Relaxed structures from a DFT study of interstitial H in amorphous InGaZnO4 of low density (5.24 g/cm³)

They can include metastable forms and reference structures, such as a clean host or a free molecule. Learned potentials proposed many of the starting structures, and made any amorphous part.

A periodic cell (Ga24HIn24O96Zn24, charge -1), relaxed in HSE06:
169
Lattice="13.1051 0 0 0 13.1051 0 0 0 13.1051" pbc="T T T"
O 5.72 12.6 0.043
Ga 9.765 7.627 0.119
Zn 4.982 1.931 0.165
Zn 10.792 4.519 0.234
O 0.288 10.498 0.198
O 1.093 5.727 0.316
O 11.502 8.129 0.337
O 5.207 4.08 0.362
O 9.382 5.888 0.539
Zn 7.616 10.108 0.535
In 2.554 7.169 0.571
O 5.727 9.489 0.605
Ga 4.713 11.048 0.575
Zn 12.493 12.117 0.71
O 3.248 1.227 0.758
O 2.905 11.198 0.83
O 10.794 13.007 0.924
O 6.647 6.635 1.168
O 8.828 8.765 1.212
O 8.098 11.858 1.266
O 6.355 1.98 1.593
O 10.252 3.234 1.683
In 1.545 0.897 1.831
H 2.614 4.372 1.777
Ga 0.891 4.484 1.78
O 12.062 5.344 1.784
O 0.444 2.667 1.904
Ga 8.149 5.945 1.887
Zn 5.532 8.032 1.874
In 12.612 7.355 2.016
O 1.316 8.288 1.971
Zn 1.436 10.324 1.988
Ga 5.662 3.695 2.078
O 3.807 7.09 2.215
Ga 9.558 12.608 2.231
In 6.498 13.009 2.16
Zn 11.789 2.163 2.441
In 8.468 2.6 2.493
O 7.345 4.358 2.497
O 5.069 11.5 2.481
O 0.362 12.172 2.497
Zn 10.011 9.271 2.587
O 8.297 0.672 3.048
In 10.774 4.727 3.346
Zn 3.146 5.32 3.34
O 10.163 11.17 3.33
O 9.179 6.196 3.393
O 11.426 8.313 3.413
O 10.96 0.803 3.521
O 4.549 3.817 3.485
O 1.091 5.365 3.457
O 2.495 0.674 3.642
O 2.545 10.235 3.634
In 3.271 8.344 3.834
O 5.574 8.591 3.816
In 3.609 12.078 3.906
Zn 5.847 10.443 4.044
O 5.41 0.58 4.085
In 12.197 12.358 4.114
O 7.357 11.558 4.236
O 12.061 3.282 4.257
O 9.209 3.445 4.293
O 8.763 8.862 4.405
Zn 8.137 4.982 4.708
Ga 8.911 10.703 4.654
Ga 0.303 4.452 4.842
O 3.363 6.603 4.877
Zn 7.052 7.943 4.92
In 4.701 2.346 4.965
O 11.706 5.835 4.954
In 10.345 7.481 5.027
Zn 10.511 2.044 5.06
Ga 1.732 1.405 5.162
O 1.835 3.24 5.2
In 7.138 0.28 5.304
O 6.701 6.047 5.38
O 4.479 10.981 5.449
O 0.287 0.424 5.545
Zn 4.791 5.885 5.878
O 11.6 11.711 5.924
O 9.036 0.82 5.965
O 6.629 2.314 6.033
O 3.285 1.104 6.148
O 9.341 5.924 6.211
O 4.279 3.962 6.343
O 8.935 10.986 6.44
O 0.32 4.641 6.706
In 11.164 4.856 6.752
O 10.435 2.97 6.852
Ga 2.405 3.975 6.865
O 7.392 8.351 6.938
O 10.508 8.598 6.911
Zn 10.028 12.526 6.854
Ga 4.805 11.454 7.147
O 6.271 12.575 7.069
Ga 12.841 12.598 7.13
In 8.491 2.496 7.212
In 7.652 6.231 7.389
Ga 8.865 9.412 7.366
Zn 5.673 3.376 7.536
O 2.6 5.545 7.789
O 5.397 6.545 7.772
O 0.232 10.927 7.837
Ga 2.783 0.889 7.92
In 12.211 9.273 7.933
O 7.404 4.197 8.062
Zn 5.668 8.395 8.148
O 11.302 0.081 8.165
Zn 0.589 5.925 8.183
O 0.553 7.849 8.224
O 1.086 0.242 8.291
O 2.32 2.711 8.289
O 3.763 12.463 8.34
O 5.181 10.179 8.416
Ga 6.253 0.406 8.617
O 5.072 1.833 8.649
O 11.473 5.652 8.615
O 7.929 1.122 8.721
Ga 3.989 5.924 8.888
O 8.436 10.091 9.006
O 12.394 2.865 9.187
O 8.575 6.615 9.276
Ga 11.318 1.408 9.382
Zn 1.136 11.703 9.389
Ga 1.046 3.185 9.547
O 4.926 4.507 9.662
O 3.497 7.503 9.717
O 9.847 2.579 9.789
O 11.119 9.04 9.757
Zn 6.662 10.424 9.773
Zn 11.051 4.126 9.894
Zn 7.063 4.649 9.964
O 1.012 4.979 9.976
In 10.692 7.019 9.954
In 1.51 8.08 10.061
Zn 4.188 11.807 10.149
O 6.124 12.428 10.15
O 6.288 8.436 10.229
Ga 5.104 2.77 10.255
Ga 8.325 1.794 10.406
O 0.825 10.065 10.49
Ga 7.66 7.333 10.701
In 9.491 10.096 10.718
O 6.913 2.884 10.807
O 2.383 12.316 10.854
O 11.586 0.82 11.127
O 1.246 2.241 11.097
O 12.903 7.437 11.083
O 10.929 5.452 11.326
In 4.506 8.441 11.387
O 4.351 1.733 11.463
O 6.964 5.837 11.477
O 9.181 8.063 11.498
O 8.486 0.436 11.638
O 4.302 10.497 11.581
In 13.074 5.422 11.712
O 7.664 10.7 11.664
In 12.325 9.375 11.877
O 10.87 10.96 11.877
Ga 7.028 12.424 11.872
In 2.512 0.907 11.984
Ga 12.784 1.867 12.067
O 2.4 8.502 12.07
In 2.095 10.616 12.137
Zn 10.296 12.856 12.166
O 12.273 3.55 12.483
O 4.365 6.771 12.551
Ga 5.779 5.706 12.895
O 0.535 0.54 13.081

A periodic cell (Ga24HIn24O96Zn24, charge -1), relaxed in r2SCAN:
169
Lattice="13.1051 0 0 0 13.1051 0 0 0 13.1051" pbc="T T T"
O 5.704 12.634 0.047
Zn 5.055 1.749 0.113
Zn 10.699 4.546 0.142
Ga 9.683 7.648 0.134
O 0.268 10.504 0.206
O 5.195 4.029 0.278
O 1.327 5.437 0.267
O 11.415 8.183 0.306
O 9.318 5.899 0.544
In 2.538 7.12 0.584
O 5.572 9.414 0.555
Zn 7.479 10.06 0.551
Ga 4.659 11.071 0.571
O 3.235 1.359 0.735
Zn 12.435 12.12 0.674
O 2.853 11.409 0.797
O 10.77 13.071 0.933
O 6.543 6.629 1.197
O 8.708 8.74 1.24
O 8.07 11.807 1.254
O 6.405 1.94 1.538
O 10.273 3.263 1.645
Ga 0.573 4.429 1.638
O 12.038 5.441 1.726
In 1.57 0.813 1.804
O 0.449 2.606 1.863
Ga 8.068 5.976 1.91
O 1.237 8.273 1.88
Zn 1.403 10.399 1.933
Ga 5.662 3.635 1.985
In 12.48 7.493 2.002
Zn 5.375 7.997 1.993
Ga 9.525 12.582 2.206
In 6.497 12.972 2.208
O 3.641 7.064 2.346
Zn 11.782 2.115 2.4
In 8.478 2.593 2.458
O 7.314 4.339 2.491
O 5.072 11.443 2.457
O 0.303 12.192 2.463
Zn 9.852 9.286 2.627
O 8.315 0.661 3.052
O 1.327 5.104 3.219
O 4.462 3.738 3.334
In 10.754 4.75 3.321
O 10.142 11.199 3.346
O 9.145 6.214 3.39
O 11.358 8.432 3.407
O 10.974 0.829 3.547
Zn 3.329 5.336 3.454
O 2.496 10.237 3.505
O 2.523 0.649 3.621
O 5.828 8.534 3.772
In 2.435 8.14 3.928
In 3.57 11.989 3.874
O 5.431 0.588 4.053
Zn 5.826 10.357 4.061
In 12.166 12.329 4.116
O 12.116 3.331 4.181
O 7.321 11.561 4.235
O 9.239 3.439 4.268
O 8.827 8.897 4.467
Ga 0.45 4.394 4.718
Zn 8.152 4.946 4.722
Ga 8.888 10.745 4.692
O 11.778 5.894 4.84
H 0.935 8.097 4.846
In 4.693 2.345 4.921
Zn 7.142 7.903 4.944
Zn 10.542 2.039 5.049
O 3.35 6.497 4.985
In 10.402 7.521 5.06
Ga 1.767 1.353 5.155
O 1.913 3.192 5.186
In 7.153 0.302 5.303
O 6.753 6.002 5.438
O 4.47 10.952 5.436
O 0.287 0.418 5.529
Zn 4.843 5.957 5.937
O 9.072 0.826 5.974
O 6.674 2.342 5.995
O 11.595 11.702 5.956
O 3.326 1.058 6.137
O 9.42 5.915 6.198
O 4.33 3.958 6.31
O 8.912 11.016 6.483
O 0.42 4.704 6.592
In 11.283 4.872 6.66
O 10.516 2.984 6.807
Ga 2.473 4.01 6.836
Zn 10.035 12.531 6.888
O 7.439 8.33 6.969
O 10.539 8.607 6.978
Ga 4.806 11.442 7.127
O 6.266 12.578 7.051
Ga 12.861 12.612 7.129
In 8.56 2.507 7.229
In 7.726 6.213 7.41
Ga 8.885 9.424 7.394
Zn 5.725 3.361 7.492
O 2.657 5.551 7.823
O 5.453 6.527 7.833
O 0.287 10.949 7.835
Ga 2.824 0.902 7.915
In 12.259 9.293 7.968
O 7.434 4.178 8.09
Zn 0.665 5.949 8.139
O 11.322 0.066 8.192
Zn 5.673 8.383 8.164
O 1.102 0.288 8.282
O 2.365 2.73 8.266
O 0.58 7.851 8.292
O 3.771 12.451 8.344
O 5.213 10.171 8.397
Ga 6.259 0.398 8.605
O 5.083 1.84 8.618
O 11.522 5.673 8.565
O 7.948 1.092 8.702
Ga 4.027 5.932 8.952
O 8.454 10.099 9.039
O 12.414 2.878 9.137
O 8.627 6.608 9.299
Ga 11.337 1.425 9.372
Zn 1.183 11.719 9.365
Ga 1.072 3.183 9.505
O 9.836 2.599 9.696
O 4.939 4.503 9.728
Zn 11.045 4.148 9.766
O 3.561 7.517 9.785
O 11.168 9.051 9.836
Zn 6.661 10.43 9.761
O 1.036 4.981 9.932
Zn 7.055 4.641 9.981
In 10.724 7.012 9.96
In 1.568 8.06 10.121
O 6.143 12.427 10.147
Zn 4.194 11.862 10.165
Ga 5.111 2.749 10.252
O 6.295 8.457 10.259
Ga 8.334 1.788 10.378
O 0.831 10.061 10.484
Ga 7.662 7.336 10.694
O 6.924 2.865 10.81
In 9.485 10.122 10.771
O 2.36 12.352 10.821
O 1.228 2.302 11.105
O 11.548 0.921 11.154
O 12.965 7.392 11.177
O 10.952 5.379 11.299
O 4.397 1.61 11.403
O 6.975 5.839 11.484
O 9.176 8.072 11.5
In 4.566 8.489 11.521
O 8.491 0.442 11.632
O 4.281 10.566 11.6
In 0.029 5.357 11.698
O 7.625 10.685 11.698
In 12.32 9.381 11.85
O 10.881 11.023 11.904
Ga 7.028 12.428 11.883
In 2.501 0.94 11.97
Ga 12.787 1.905 12.105
O 2.426 8.54 12.136
In 2.078 10.659 12.126
Zn 10.288 12.901 12.165
O 4.327 6.73 12.565
O 12.339 3.584 12.659
Ga 5.76 5.682 12.884
O 0.522 0.516 13.045

A periodic cell (Ga24HIn24O96Zn24, charge -1), relaxed in HSE06:
169
Lattice="13.1051 0 0 0 13.1051 0 0 0 13.1051" pbc="T T T"
O 5.694 12.618 0.037
Zn 5.041 1.644 0.113
Zn 10.707 4.549 0.141
Ga 9.667 7.647 0.12
O 0.262 10.504 0.184
O 5.165 4.046 0.283
O 1.346 5.423 0.264
O 11.392 8.188 0.285
O 9.319 5.899 0.526
Zn 7.454 10.03 0.539
In 2.532 7.119 0.565
O 5.553 9.425 0.576
Ga 4.654 11.075 0.586
O 3.213 1.304 0.723
Zn 12.459 12.129 0.683
O 2.848 11.345 0.818
O 10.751 12.992 0.906
O 6.536 6.621 1.219
O 8.708 8.74 1.224
O 7.999 11.782 1.248
O 6.389 1.91 1.499
O 10.301 3.291 1.658
Ga 0.604 4.464 1.664
O 12.062 5.457 1.737
In 1.562 0.839 1.815
O 1.208 8.239 1.846
O 0.48 2.641 1.869
Ga 8.065 5.941 1.886
Zn 1.377 10.345 1.906
Ga 5.67 3.592 1.955
In 12.447 7.511 1.974
Zn 5.365 7.994 2.018
Ga 9.483 12.52 2.134
In 6.494 12.993 2.245
O 3.616 7.07 2.334
O 7.334 4.292 2.421
Zn 11.816 2.19 2.451
In 8.525 2.594 2.454
O 5.032 11.496 2.483
O 0.321 12.211 2.466
Zn 9.827 9.279 2.634
O 8.368 0.663 2.97
O 1.36 5.104 3.246
O 4.51 3.737 3.341
In 10.761 4.791 3.323
O 10.119 11.204 3.322
Zn 3.373 5.332 3.445
O 9.132 6.212 3.361
O 11.342 8.425 3.391
O 2.407 10.16 3.525
O 2.548 0.616 3.614
O 11.035 0.888 3.578
O 5.861 8.591 3.766
In 3.448 11.889 3.832
In 2.372 8.067 3.914
O 5.553 0.691 4.057
Zn 5.815 10.412 4.074
In 12.184 12.378 4.104
O 12.124 3.394 4.186
O 7.33 11.596 4.248
O 9.247 3.465 4.253
O 8.839 8.914 4.482
Ga 0.479 4.396 4.736
Zn 8.183 4.984 4.727
Ga 8.892 10.766 4.684
H 0.867 7.993 4.8
In 4.762 2.374 4.942
O 11.742 5.935 4.851
Zn 7.145 7.912 4.937
O 3.376 6.506 4.969
Zn 10.521 2.068 5.059
In 10.412 7.557 5.075
Ga 1.821 1.339 5.154
O 1.906 3.18 5.218
In 7.162 0.313 5.348
O 6.752 6.014 5.436
O 4.44 11.019 5.423
O 0.363 0.373 5.525
O 11.599 11.738 5.917
O 9.068 0.846 5.984
Zn 4.843 5.958 5.953
O 3.366 1.094 6.148
O 6.696 2.356 6.063
O 9.407 5.952 6.196
O 4.35 3.957 6.322
O 8.926 11.021 6.474
O 0.395 4.725 6.587
In 11.271 4.895 6.645
O 10.482 3.027 6.806
Ga 2.506 3.978 6.85
Zn 10.046 12.543 6.872
O 7.445 8.332 6.97
O 10.549 8.626 6.983
Ga 4.796 11.466 7.123
O 6.268 12.583 7.069
Ga 12.865 12.594 7.114
In 8.554 2.518 7.256
In 7.713 6.216 7.4
Ga 8.886 9.433 7.38
Zn 5.729 3.371 7.54
O 2.671 5.52 7.828
O 5.448 6.534 7.838
Ga 2.816 0.889 7.906
O 0.228 10.93 7.852
In 12.263 9.249 8.01
O 7.45 4.2 8.108
Zn 0.686 5.945 8.129
O 11.333 0.08 8.174
Zn 5.682 8.392 8.153
O 1.112 0.25 8.265
O 2.356 2.709 8.272
O 0.6 7.841 8.317
O 5.22 10.18 8.364
O 3.778 12.463 8.353
Ga 6.269 0.405 8.62
O 11.474 5.673 8.55
O 7.956 1.1 8.718
O 5.107 1.844 8.654
Ga 4.032 5.928 8.959
O 8.466 10.092 9.031
O 12.415 2.862 9.126
O 8.568 6.609 9.305
Ga 11.337 1.416 9.371
Zn 1.16 11.705 9.371
Ga 1.064 3.179 9.502
O 9.847 2.587 9.726
O 4.942 4.49 9.719
Zn 6.665 10.443 9.74
Zn 11.068 4.139 9.762
O 3.557 7.498 9.801
O 1.011 4.969 9.925
In 10.628 6.973 9.928
O 11.168 8.969 9.854
Zn 7.059 4.64 10.002
In 1.586 8.06 10.14
Zn 4.193 11.894 10.186
O 6.152 12.424 10.153
Ga 5.123 2.748 10.283
O 6.272 8.476 10.26
Ga 8.341 1.781 10.397
O 0.841 10.049 10.487
Ga 7.614 7.343 10.703
O 6.936 2.864 10.826
In 9.48 10.082 10.762
O 2.345 12.352 10.84
O 11.561 0.905 11.143
O 1.215 2.3 11.097
O 10.973 5.404 11.278
O 13.068 7.401 11.266
O 4.369 1.611 11.404
O 6.944 5.851 11.497
O 9.136 8.061 11.495
In 4.558 8.504 11.524
O 8.492 0.425 11.636
O 4.277 10.572 11.596
In 0.04 5.366 11.699
O 7.638 10.673 11.691
In 12.329 9.36 11.842
O 10.896 10.997 11.825
Ga 7.037 12.406 11.896
In 2.474 0.95 11.961
Ga 12.775 1.912 12.096
O 2.456 8.56 12.147
In 2.084 10.657 12.126
Zn 10.303 12.867 12.129
O 12.322 3.593 12.615
O 4.331 6.759 12.576
Ga 5.74 5.689 12.906
O 0.509 0.548 13.061

A periodic cell (Ga24HIn24O96Zn24, charge -1), relaxed in r2SCAN:
169
Lattice="13.1051 0 0 0 13.1051 0 0 0 13.1051" pbc="T T T"
Zn 5.285 1.845 0.011
Zn 10.64 4.58 0.038
O 5.836 12.772 0.009
Ga 9.651 7.682 0.06
O 0.722 0.438 0.208
O 1.354 5.408 0.215
O 0.382 10.47 0.249
O 5.211 4.013 0.314
O 11.349 8.297 0.312
Ga 4.772 11.202 0.449
O 9.281 5.951 0.476
In 2.502 7.126 0.524
O 5.623 9.467 0.474
Zn 7.568 10.128 0.51
O 3.035 11.92 0.535
Zn 12.523 12.079 0.775
O 3.364 1.568 0.948
O 10.838 12.95 0.952
O 0.047 2.819 1.149
O 6.592 6.604 1.129
H 3.026 2.437 1.206
O 8.69 8.748 1.241
O 8.13 11.821 1.301
O 10.099 3.445 1.535
O 6.479 1.99 1.558
Ga 0.513 4.518 1.594
O 11.979 5.479 1.638
Zn 5.476 8.003 1.794
Ga 8.107 5.949 1.881
O 1.171 8.091 1.91
In 1.949 0.082 2.007
Ga 5.673 3.659 2.045
In 12.357 7.487 1.971
Zn 1.137 10.032 2.135
O 3.77 6.936 2.207
Ga 9.601 12.601 2.247
In 6.555 12.991 2.21
In 8.485 2.603 2.408
O 5.126 11.446 2.367
O 7.279 4.391 2.597
Zn 9.845 9.325 2.607
O 0.232 11.742 2.633
Zn 12.474 1.928 2.723
O 8.376 0.676 3.081
In 10.751 4.642 3.231
O 1.29 5.037 3.193
O 1.254 1.561 3.255
O 4.397 3.707 3.335
Zn 3.234 5.293 3.404
O 9.167 6.203 3.372
O 11.342 8.471 3.444
O 2.63 10.01 3.386
O 10.139 11.193 3.415
O 11.111 0.805 3.53
O 5.604 8.539 3.737
In 3.386 8.228 3.874
In 3.502 11.964 3.897
O 5.483 0.657 4.028
Zn 5.843 10.418 3.952
O 12.188 3.333 4.127
O 7.319 11.571 4.227
In 12.133 12.235 4.244
O 9.235 3.404 4.254
O 8.724 8.887 4.439
Zn 8.117 4.928 4.659
Ga 8.866 10.737 4.72
Ga 0.392 4.509 4.779
O 11.733 5.847 4.777
Zn 7.037 7.932 4.923
Ga 1.53 1.508 5.039
Zn 10.532 1.993 4.991
In 4.682 2.343 4.956
O 3.365 6.512 4.955
In 10.312 7.455 4.996
In 7.197 0.345 5.261
O 1.843 3.33 5.333
O 6.695 6.019 5.38
O 4.476 10.862 5.4
O 0.244 0.366 5.628
O 9.099 0.794 5.983
O 3.143 1.085 5.958
O 6.697 2.372 5.996
Zn 4.805 5.873 5.994
O 11.525 11.657 6.098
O 9.369 5.893 6.191
O 4.326 3.935 6.361
O 8.874 11.005 6.506
O 0.297 4.835 6.631
O 10.535 2.962 6.737
In 11.236 4.872 6.7
O 7.36 8.342 6.932
Ga 2.47 3.977 6.96
O 10.491 8.541 6.999
Zn 9.986 12.53 7.027
O 6.257 12.614 6.994
Ga 4.816 11.449 7.078
In 8.601 2.528 7.194
Ga 12.793 12.612 7.227
In 7.649 6.215 7.36
Ga 8.837 9.396 7.38
Zn 5.762 3.352 7.507
Ga 2.703 0.872 7.793
O 2.654 5.57 7.831
O 5.417 6.52 7.842
O 0.3 10.93 7.857
In 12.227 9.303 7.967
O 7.449 4.186 8.102
Zn 0.605 5.922 8.243
Zn 5.607 8.388 8.207
O 3.732 12.477 8.235
O 1.04 0.295 8.339
O 11.286 0.051 8.359
O 2.381 2.688 8.365
O 0.536 7.843 8.36
O 5.214 10.208 8.38
Ga 6.331 0.425 8.553
O 5.13 1.835 8.606
O 11.483 5.587 8.628
O 8.011 1.134 8.685
Ga 4.003 5.929 9.001
O 8.455 10.078 9.033
O 12.491 2.842 9.154
O 8.508 6.683 9.232
Zn 1.184 11.733 9.391
Ga 11.461 1.404 9.586
Ga 1.099 3.132 9.693
In 10.543 7.042 9.744
Zn 6.665 10.459 9.75
O 9.936 2.596 9.84
O 4.907 4.477 9.751
O 3.605 7.563 9.784
O 11.205 9.011 9.855
Zn 7.021 4.596 9.982
O 1.066 4.974 9.975
Zn 11.188 4.121 10.073
In 1.649 8.155 10.111
Zn 4.198 11.966 10.104
O 6.177 12.473 10.097
Ga 5.062 2.703 10.237
O 6.265 8.497 10.243
Ga 8.388 1.818 10.38
O 0.894 10.11 10.515
Ga 7.603 7.356 10.691
In 9.524 10.151 10.745
O 6.893 2.807 10.827
O 2.393 12.415 10.792
O 10.933 5.778 11.315
O 11.785 0.92 11.362
O 1.297 2.371 11.367
O 6.954 5.822 11.445
O 4.347 1.626 11.464
O 0.222 7.529 11.463
O 9.067 8.159 11.476
O 8.594 0.45 11.602
In 4.63 8.574 11.583
O 4.389 10.691 11.582
In 13.098 5.497 11.683
O 7.66 10.739 11.671
O 10.951 11.027 11.845
Ga 7.106 12.489 11.809
In 12.37 9.395 11.868
O 11.993 3.669 12.027
In 2.5 0.877 12.136
O 2.61 8.705 12.25
In 2.125 10.751 12.155
Zn 10.412 12.919 12.179
Ga 12.87 2.054 12.492
O 4.336 6.735 12.519
Ga 5.742 5.662 12.85

A periodic cell (Ga24HIn24O96Zn24, charge -1), relaxed in HSE06:
169
Lattice="13.1051 0 0 0 13.1051 0 0 0 13.1051" pbc="T T T"
Zn 5.277 1.847 0.008
Zn 10.637 4.586 0.021
Ga 9.637 7.687 0.058
O 0.742 0.457 0.229
O 1.353 5.426 0.225
O 0.376 10.479 0.236
O 5.196 4.019 0.327
O 11.331 8.303 0.296
Ga 4.767 11.211 0.449
O 9.264 5.961 0.464
In 2.487 7.144 0.536
O 5.603 9.477 0.479
Zn 7.545 10.118 0.492
O 3.03 11.911 0.535
Zn 12.548 12.099 0.789
O 3.36 1.568 0.934
O 10.824 12.897 0.941
O 6.573 6.593 1.144
H 3.018 2.436 1.171
O 0.056 2.841 1.151
O 8.684 8.759 1.226
O 8.089 11.806 1.299
O 6.476 1.989 1.547
O 10.077 3.475 1.524
Ga 0.514 4.538 1.605
O 11.983 5.493 1.636
Zn 5.466 8.004 1.794
Ga 8.096 5.93 1.864
O 1.13 8.098 1.877
In 1.97 0.107 2.018
Ga 5.67 3.648 2.048
In 12.329 7.495 1.952
Zn 1.116 10.027 2.149
O 3.746 6.963 2.221
Ga 9.569 12.565 2.208
In 6.55 13.004 2.21
In 8.492 2.606 2.398
O 5.118 11.466 2.371
O 7.277 4.375 2.58
Zn 9.828 9.338 2.599
O 0.245 11.755 2.638
Zn 12.517 1.967 2.749
O 8.398 0.679 3.03
In 10.739 4.66 3.213
O 1.291 5.024 3.215
O 1.298 1.593 3.268
O 4.414 3.709 3.355
Zn 3.231 5.298 3.415
O 9.142 6.214 3.351
O 11.329 8.482 3.415
O 2.595 9.968 3.432
O 10.127 11.202 3.401
O 11.155 0.842 3.542
O 5.607 8.562 3.743
In 3.418 8.226 3.901
Zn 5.844 10.45 3.949
In 3.446 11.904 3.886
O 5.552 0.692 4.022
O 12.181 3.375 4.122
O 9.231 3.418 4.228
O 7.336 11.58 4.242
In 12.15 12.276 4.229
O 8.727 8.9 4.443
Zn 8.129 4.954 4.645
O 11.672 5.877 4.733
Ga 8.883 10.747 4.724
Ga 0.372 4.535 4.802
Zn 7.046 7.932 4.92
Zn 10.529 2.027 4.981
In 4.734 2.335 4.953
O 3.385 6.519 4.965
In 10.31 7.479 4.973
Ga 1.55 1.524 5.052
In 7.213 0.338 5.273
O 1.773 3.341 5.429
O 6.697 6.026 5.389
O 4.471 10.882 5.396
O 0.311 0.327 5.621
O 9.101 0.804 5.978
O 3.167 1.137 5.969
O 6.715 2.361 6.014
Zn 4.817 5.868 6.004
O 11.527 11.698 6.059
O 9.348 5.934 6.178
O 4.366 3.915 6.353
O 8.896 11.002 6.508
O 0.185 4.946 6.6
O 10.5 3.009 6.723
In 11.185 4.92 6.691
O 7.372 8.337 6.936
Ga 2.567 3.909 6.992
O 10.506 8.556 6.969
Zn 10.002 12.544 7.017
O 6.27 12.613 6.997
Ga 4.829 11.452 7.074
In 8.6 2.522 7.194
Ga 12.798 12.588 7.211
In 7.65 6.215 7.362
Ga 8.852 9.392 7.37
Zn 5.791 3.337 7.523
Ga 2.705 0.846 7.787
O 2.665 5.512 7.837
O 5.409 6.523 7.849
O 0.241 10.898 7.869
In 12.227 9.245 7.99
O 7.466 4.195 8.101
Zn 0.629 5.904 8.223
Zn 5.637 8.391 8.199
O 3.752 12.477 8.229
O 1.056 0.247 8.318
O 11.305 0.054 8.353
O 2.401 2.65 8.397
O 0.557 7.825 8.376
O 5.224 10.206 8.364
Ga 6.346 0.419 8.555
O 5.158 1.83 8.618
O 11.409 5.57 8.643
O 8.018 1.142 8.687
Ga 4.004 5.923 9.005
O 8.46 10.053 9.027
O 12.514 2.812 9.156
O 8.476 6.67 9.247
Zn 1.157 11.707 9.394
Ga 11.479 1.386 9.598
Ga 1.107 3.125 9.707
O 4.908 4.464 9.741
Zn 6.672 10.454 9.745
In 10.504 7.004 9.784
O 3.578 7.53 9.811
O 9.957 2.569 9.869
O 11.191 8.954 9.853
Zn 7.021 4.595 9.989
O 1.046 4.964 9.974
Zn 11.212 4.102 10.06
In 1.64 8.144 10.129
Zn 4.196 11.96 10.104
O 6.183 12.466 10.093
Ga 5.074 2.696 10.241
O 6.242 8.498 10.253
Ga 8.399 1.81 10.385
O 0.897 10.092 10.524
Ga 7.573 7.354 10.697
In 9.523 10.117 10.73
O 6.906 2.804 10.825
O 2.386 12.402 10.798
O 10.948 5.767 11.342
O 11.809 0.914 11.375
O 1.315 2.363 11.374
O 4.34 1.631 11.462
O 6.918 5.829 11.451
O 0.223 7.528 11.478
O 9.045 8.144 11.473
O 8.594 0.438 11.598
In 4.611 8.575 11.586
O 4.379 10.681 11.578
In 0.002 5.5 11.689
O 7.673 10.735 11.657
O 10.956 11.011 11.78
Ga 7.11 12.477 11.805
In 12.371 9.393 11.872
O 12.02 3.673 12.02
In 2.501 0.864 12.129
In 2.122 10.746 12.16
Zn 10.426 12.9 12.163
O 2.605 8.709 12.259
Ga 12.889 2.066 12.498
O 4.329 6.759 12.55
Ga 5.721 5.667 12.863
O 5.837 12.763 13.103
